Relaxed surfaces of Ti8Al4CN3 (P-3m1)

Miller indices refer to the conventional cell with roughly a = 3.0 Å, c = 27.3 Å. A slab's termination, or an adsorbate's site, needn't be the most stable one. Unless it was free, the lattice is the bulk crystal's, which may come from another functional.

A (0001) slab (4 Al, 1 C, 3 N and 8 Ti atoms), relaxed in RPBE with the first 11 atoms held:
16
Lattice="3.0331 0 0 -1.5165 2.6267 0 0 0 39.8881" pbc="T T F"
N 0 0 10.777
Ti 1.517 0.876 11.944
Al 0 1.751 14.202
Ti 1.517 0.876 16.456
N 0 0 17.619
Ti 0 1.751 18.782
Al 1.517 0.876 21.037
Ti 0 1.751 23.295
N 0 0 24.462
Ti 1.517 0.876 25.618
Al 0 1.751 27.889
Al 1.517 0.876 7.351
Ti 0 1.751 9.599
Ti 1.517 0.876 30.199
C 0 0 31.387
Ti 0 1.751 32.535

A (0001) slab with N added as an adsorbate (12 Al, 3 C, 10 N and 24 Ti atoms), relaxed in RPBE with the first 39 atoms held:
49
Lattice="0 5.2534 0 -4.5496 2.6267 0 0 0 39.8881" pbc="T T F"
Al -1.517 0.876 6.101
Al -3.033 3.502 6.101
Al 0 3.502 6.101
Ti -3.033 1.751 8.349
Ti 0 1.751 8.349
Ti -1.517 4.378 8.349
N 0 0 9.527
N -1.517 2.627 9.527
N -3.033 5.253 9.527
Ti -1.517 0.876 10.694
Ti -3.033 3.502 10.694
Ti 0 3.502 10.694
Al -3.033 1.751 12.952
Al 0 1.751 12.952
Al -1.517 4.378 12.952
Ti -1.517 0.876 15.206
Ti -3.033 3.502 15.206
Ti 0 3.502 15.206
N 0 0 16.369
N -1.517 2.627 16.369
N -3.033 5.253 16.369
Ti -3.033 1.751 17.532
Ti 0 1.751 17.532
Ti -1.517 4.378 17.532
Al -1.517 0.876 19.787
Al -3.033 3.502 19.787
Al 0 3.502 19.787
Ti -3.033 1.751 22.045
Ti 0 1.751 22.045
Ti -1.517 4.378 22.045
N 0 0 23.212
N -1.517 2.627 23.212
N -3.033 5.253 23.212
Ti -1.517 0.876 24.368
Ti -3.033 3.502 24.368
Ti 0 3.502 24.368
Al -3.033 1.751 26.639
Al 0 1.751 26.639
Al -1.517 4.378 26.639
Ti -1.515 0.875 28.883
Ti -3.031 3.501 28.957
Ti -4.548 6.128 28.957
C -0.004 0.002 30.123
C -1.515 2.619 30.123
C -3.025 5.256 30.123
Ti -2.919 1.685 31.336
Ti -0.11 1.686 31.336
Ti -1.514 4.505 31.336
N -1.514 0.874 32.427

A (0001) slab with N added as an adsorbate (12 Al, 3 C, 10 N and 24 Ti atoms), relaxed in RPBE with the first 39 atoms held:
49
Lattice="0 5.2534 0 -4.5496 2.6267 0 0 0 39.8881" pbc="T T F"
Al -1.517 0.876 6.101
Al -3.033 3.502 6.101
Al 0 3.502 6.101
Ti -3.033 1.751 8.349
Ti 0 1.751 8.349
Ti -1.517 4.378 8.349
N 0 0 9.527
N -1.517 2.627 9.527
N -3.033 5.253 9.527
Ti -1.517 0.876 10.694
Ti -3.033 3.502 10.694
Ti 0 3.502 10.694
Al -3.033 1.751 12.952
Al 0 1.751 12.952
Al -1.517 4.378 12.952
Ti -1.517 0.876 15.206
Ti -3.033 3.502 15.206
Ti 0 3.502 15.206
N 0 0 16.369
N -1.517 2.627 16.369
N -3.033 5.253 16.369
Ti -3.033 1.751 17.532
Ti 0 1.751 17.532
Ti -1.517 4.378 17.532
Al -1.517 0.876 19.787
Al -3.033 3.502 19.787
Al 0 3.502 19.787
Ti -3.033 1.751 22.045
Ti 0 1.751 22.045
Ti -1.517 4.378 22.045
N 0 0 23.212
N -1.517 2.627 23.212
N -3.033 5.253 23.212
Ti -1.517 0.876 24.368
Ti -3.033 3.502 24.368
Ti 0 3.502 24.368
Al -3.033 1.751 26.639
Al 0 1.751 26.639
Al -1.517 4.378 26.639
Ti -1.559 0.9 28.958
Ti -2.991 3.527 28.958
Ti 0 3.453 28.958
C 0 0 29.945
C -1.517 2.627 30.199
C -3.033 5.253 30.199
Ti 0 1.632 31.315
Ti -3.136 1.811 31.315
Ti -1.414 4.437 31.315
N 0 0 32.448

A (10-10) slab (12 Al, 3 C, 9 N and 24 Ti atoms), relaxed in RPBE:
48
Lattice="3.0331 0 0 0 27.4982 0 0 0 23.4557" pbc="T T F"
Al 1.517 10.31 7.576
Al 1.517 23.978 7.562
Ti 0 26.308 8.292
Ti 0 8.068 8.428
Ti 0 12.559 8.409
Ti 0 21.744 8.376
C 1.517 0.037 8.98
N 1.517 13.798 9.024
N 1.517 20.513 9.006
N 1.517 6.836 9.057
Ti 0 1.134 9.956
Ti 0 5.8 10.026
Ti 0 14.842 9.985
Ti 0 19.477 9.972
Al 0 24.044 10.04
Al 0 10.32 10.091
Al 1.517 17.164 10.834
Ti 1.517 21.773 10.818
Ti 1.517 26.333 10.849
Al 1.517 3.485 10.893
Ti 1.517 8.078 10.887
Ti 1.517 12.57 10.863
C 0 0 11.728
N 0 13.749 11.728
N 0 20.597 11.698
N 0 6.902 11.758
Ti 1.517 1.165 12.607
Ti 1.517 5.726 12.638
Al 1.517 10.335 12.622
Ti 1.517 14.928 12.593
Ti 1.517 19.421 12.569
Al 1.517 24.013 12.563
Al 0 3.454 13.416
Al 0 17.178 13.365
Ti 0 21.698 13.43
Ti 0 8.021 13.484
Ti 0 12.656 13.47
Ti 0 26.364 13.5
N 1.517 6.985 14.45
N 1.517 13.7 14.431
N 1.517 20.662 14.399
C 1.517 27.462 14.476
Ti 0 14.94 15.047
Ti 0 19.43 15.027
Ti 0 5.754 15.079
Ti 0 1.19 15.163
Al 1.517 3.521 15.894
Al 1.517 17.188 15.88

A (10-10) slab with N added as an adsorbate (24 Al, 6 C, 19 N and 48 Ti atoms), relaxed in RPBE with the first 64 atoms held:
97
Lattice="6.0661 0 0 0 27.4982 0 0 0 23.4557" pbc="T T F"
Al 1.517 10.31 6.326
Al 4.55 10.31 6.326
Al 1.517 23.978 6.312
Al 4.55 23.978 6.312
Ti 0 26.308 7.042
Ti 3.033 26.308 7.042
Ti 0 21.744 7.126
Ti 3.033 21.744 7.126
Ti 0 8.068 7.178
Ti 3.033 8.068 7.178
Ti 0 12.559 7.159
Ti 3.033 12.559 7.159
C 1.517 0.037 7.73
C 4.55 0.037 7.73
N 1.517 6.836 7.807
N 4.55 6.836 7.807
N 1.517 13.798 7.774
N 4.55 13.798 7.774
N 1.517 20.513 7.756
N 4.55 20.513 7.756
Ti 0 1.134 8.706
Ti 3.033 1.134 8.706
Ti 0 14.842 8.735
Ti 3.033 14.842 8.735
Ti 0 19.477 8.722
Ti 3.033 19.477 8.722
Ti 0 5.8 8.776
Ti 3.033 5.8 8.776
Al 0 10.32 8.841
Al 3.033 10.32 8.841
Al 0 24.044 8.79
Al 3.033 24.044 8.79
Al 1.517 3.485 9.643
Al 4.55 3.485 9.643
Ti 1.517 8.078 9.637
Ti 4.55 8.078 9.637
Ti 1.517 12.57 9.613
Ti 4.55 12.57 9.613
Al 1.517 17.164 9.584
Al 4.55 17.164 9.584
Ti 1.517 21.773 9.568
Ti 4.55 21.773 9.568
Ti 1.517 26.333 9.599
Ti 4.55 26.333 9.599
N 0 20.597 10.448
N 3.033 20.597 10.448
C 0 0 10.478
C 3.033 0 10.478
N 0 6.902 10.508
N 3.033 6.902 10.508
N 0 13.749 10.478
N 3.033 13.749 10.478
Ti 1.517 14.928 11.343
Ti 4.55 14.928 11.343
Ti 1.517 19.421 11.319
Ti 4.55 19.421 11.319
Al 1.517 24.013 11.313
Al 4.55 24.013 11.313
Ti 1.517 1.165 11.357
Ti 4.55 1.165 11.357
Ti 1.517 5.726 11.388
Ti 4.55 5.726 11.388
Al 1.517 10.335 11.372
Al 4.55 10.335 11.372
Al 0.056 3.458 12.145
Al 2.978 3.457 12.144
Al 0 17.178 12.113
Al 3.033 17.178 12.113
Ti 3.037 8.025 12.235
Ti 6.062 8.026 12.235
Ti 0 12.655 12.221
Ti 3.033 12.655 12.221
Ti 0 21.7 12.179
Ti 3.033 21.7 12.179
Ti 3.051 26.366 12.258
Ti 6.048 26.365 12.258
N 1.517 20.662 13.147
N 4.55 20.663 13.147
C 1.517 27.449 13.124
N 1.516 6.995 13.186
N 4.549 6.995 13.209
N 1.517 13.702 13.18
N 4.55 13.702 13.18
C 4.549 27.431 13.254
Ti 0.009 5.763 13.817
Ti 3.023 5.762 13.817
Ti 0 14.941 13.795
Ti 3.033 14.941 13.795
Ti 0 19.43 13.775
Ti 3.033 19.43 13.775
Ti 0.097 1.194 14.022
Ti 2.937 1.195 14.021
Al 4.55 3.561 14.456
Al 1.517 17.189 14.632
Al 4.55 17.189 14.632
Al 1.516 3.655 14.835
N 1.517 1.816 15.186

A (10-10) slab with N added as an adsorbate (24 Al, 6 C, 19 N and 48 Ti atoms), relaxed in RPBE with the first 64 atoms held:
97
Lattice="6.0661 0 0 0 27.4982 0 0 0 23.4557" pbc="T T F"
Al 1.517 10.31 6.326
Al 4.55 10.31 6.326
Al 1.517 23.978 6.312
Al 4.55 23.978 6.312
Ti 0 26.308 7.042
Ti 3.033 26.308 7.042
Ti 0 21.744 7.126
Ti 3.033 21.744 7.126
Ti 0 8.068 7.178
Ti 3.033 8.068 7.178
Ti 0 12.559 7.159
Ti 3.033 12.559 7.159
C 1.517 0.037 7.73
C 4.55 0.037 7.73
N 1.517 6.836 7.807
N 4.55 6.836 7.807
N 1.517 13.798 7.774
N 4.55 13.798 7.774
N 1.517 20.513 7.756
N 4.55 20.513 7.756
Ti 0 1.134 8.706
Ti 3.033 1.134 8.706
Ti 0 14.842 8.735
Ti 3.033 14.842 8.735
Ti 0 19.477 8.722
Ti 3.033 19.477 8.722
Ti 0 5.8 8.776
Ti 3.033 5.8 8.776
Al 0 10.32 8.841
Al 3.033 10.32 8.841
Al 0 24.044 8.79
Al 3.033 24.044 8.79
Al 1.517 3.485 9.643
Al 4.55 3.485 9.643
Ti 1.517 8.078 9.637
Ti 4.55 8.078 9.637
Ti 1.517 12.57 9.613
Ti 4.55 12.57 9.613
Al 1.517 17.164 9.584
Al 4.55 17.164 9.584
Ti 1.517 21.773 9.568
Ti 4.55 21.773 9.568
Ti 1.517 26.333 9.599
Ti 4.55 26.333 9.599
N 0 20.597 10.448
N 3.033 20.597 10.448
C 0 0 10.478
C 3.033 0 10.478
N 0 6.902 10.508
N 3.033 6.902 10.508
N 0 13.749 10.478
N 3.033 13.749 10.478
Ti 1.517 14.928 11.343
Ti 4.55 14.928 11.343
Ti 1.517 19.421 11.319
Ti 4.55 19.421 11.319
Al 1.517 24.013 11.313
Al 4.55 24.013 11.313
Ti 1.517 1.165 11.357
Ti 4.55 1.165 11.357
Ti 1.517 5.726 11.388
Ti 4.55 5.726 11.388
Al 1.517 10.335 11.372
Al 4.55 10.335 11.372
Al 3.076 17.172 12.111
Al 6.025 17.172 12.112
Al 0 3.454 12.165
Al 3.033 3.454 12.165
Ti 0.001 8.023 12.233
Ti 3.032 8.023 12.233
Ti 0.018 12.659 12.211
Ti 3.014 12.658 12.211
Ti 0.002 21.715 12.171
Ti 3.031 21.715 12.172
Ti 0 26.361 12.249
Ti 3.033 26.361 12.249
N 4.549 13.681 13.074
N 1.517 20.685 13.145
N 4.55 20.684 13.127
N 1.517 6.982 13.199
N 4.55 6.982 13.198
N 1.516 13.691 13.184
C 1.517 27.462 13.225
C 4.55 27.462 13.224
Ti 0 5.751 13.829
Ti 3.033 5.751 13.829
Ti 3.037 19.454 13.761
Ti 6.063 19.454 13.761
Ti 0 1.189 13.913
Ti 3.033 1.189 13.913
Ti 3.136 14.946 13.924
Ti 5.962 14.945 13.924
Al 1.518 17.243 14.474
Al 1.517 3.52 14.647
Al 4.55 3.52 14.648
Al 4.549 17.355 14.784
N 4.549 15.512 15.125
